Relaxed structures: In0.625Ga0.375As/In0.5Al0.4375Ga0.0625As on InP(001)

Each layer is strained to the substrate's lattice, and an alloy is one quasirandom cell.

A superlattice of the two layers (Al11As48Ga8In29), relaxed in r2SCAN:
96
Lattice="8.3226 0 0 0 8.3226 0 0 0 35.4514" pbc="T T T"
In 0.028 4.183 0.729
Ga 4.134 4.18 0.728
In 0.028 8.298 0.731
In 4.132 8.301 0.737
As 6.135 4.187 2.137
As 2.19 4.166 2.218
As 2.077 8.32 2.339
As 6.243 8.306 2.258
In 6.203 2.123 3.743
In 2.12 2.121 3.846
In 6.203 6.205 3.786
In 2.122 6.204 3.853
As 8.284 2.192 5.316
As 8.293 6.135 5.333
As 4.204 2.081 5.429
As 4.195 6.244 5.447
Ga 4.208 0.004 6.79
In 8.271 0.006 6.771
Ga 4.198 4.159 6.778
Ga 8.272 4.16 6.766
As 2.073 4.16 8.031
As 2.181 0.003 8.137
As 6.234 4.161 8.212
As 6.135 0.002 8.319
In 2.112 2.118 9.637
Ga 6.201 2.116 9.639
In 2.112 6.206 9.636
Ga 6.201 6.208 9.64
As 8.219 2.081 11.024
As 8.218 6.244 11.029
As 4.258 2.185 11.139
As 4.259 6.14 11.144
In 4.208 0.004 12.603
In 8.27 0.005 12.598
Ga 4.217 4.159 12.59
In 8.281 4.159 12.594
As 2.194 4.159 13.983
As 2.077 0.003 14.104
As 6.138 4.149 14.099
As 6.241 0.015 14.22
In 2.121 2.12 15.625
In 2.123 6.204 15.617
In 6.202 2.12 15.744
In 6.204 6.206 15.695
As 0.041 2.191 17.206
As 0.025 6.128 17.168
As 4.116 2.081 17.325
As 4.139 6.242 17.287
Al 0.031 4.177 18.627
Al 4.137 4.177 18.633
In 0.037 8.306 18.63
Al 4.135 8.307 18.64
As 6.245 4.163 19.914
As 6.139 0.002 20.027
As 2.085 4.253 20.016
As 2.197 8.232 20.132
In 6.205 2.12 21.545
Al 2.116 6.207 21.519
In 6.208 6.207 21.545
In 2.118 2.117 21.555
As 0.116 6.237 22.923
As 4.043 6.125 23.039
As 8.32 2.076 23.056
As 4.165 2.186 23.172
In 0.044 4.199 24.556
Al 4.129 4.197 24.555
In 0.044 8.275 24.555
In 4.126 8.278 24.552
As 6.142 4.269 25.953
As 2.197 4.163 26.073
As 6.245 8.213 26.066
As 2.086 0 26.186
Al 2.115 2.112 27.467
In 6.208 2.113 27.462
Al 2.112 6.212 27.458
Ga 6.208 6.206 27.453
As 0.002 6.13 28.751
As 0.11 2.185 28.863
As 4.157 6.239 28.862
As 4.05 2.079 28.974
Al 0.033 4.195 30.253
Al 4.133 4.193 30.26
In 0.042 8.282 30.263
Al 4.134 8.287 30.267
As 6.245 4.166 31.531
As 6.139 0 31.648
As 2.084 4.285 31.648
As 2.201 8.207 31.767
In 2.115 2.12 33.147
In 6.204 2.123 33.16
Al 2.116 6.207 33.187
In 6.208 6.206 33.168
As 0.1 6.241 34.572
As 0.003 2.079 34.656
As 4.063 6.135 34.689
As 4.153 2.183 34.77
